Relaxed surfaces of ZrSc3N4 (I4/mmm)

Miller indices refer to the conventional cell with roughly a = 4.5 Å, c = 9.0 Å. A slab's termination, or an adsorbate's site, needn't be the most stable one. Unless it was free, the lattice is the bulk crystal's, which may come from another functional.

A (001) slab (12 N, 9 Sc and 3 Zr atoms), relaxed in r2SCAN with the first 8 atoms held:
24
Lattice="4.518 0 0 0 4.518 0 0 0 26.2942" pbc="T T F"
Sc 0 0 12.013
N 2.259 0 12.013
N 0 2.259 12.013
Zr 2.259 2.259 12.013
N 0 0 14.281
Sc 2.259 0 14.27
Sc 0 2.259 14.27
N 2.259 2.259 14.259
N 2.259 0 7.508
N 0 2.259 7.508
Zr 0 0 7.59
Sc 2.259 2.259 7.595
N 0 0 9.691
N 2.259 2.259 9.739
Sc 2.259 0 9.78
Sc 0 2.259 9.78
Zr 0 0 16.516
Sc 2.259 2.259 16.524
N 2.259 0 16.554
N 0 2.259 16.554
N 0 0 18.728
Sc 2.259 0 18.732
Sc 0 2.259 18.732
N 2.259 2.259 18.757
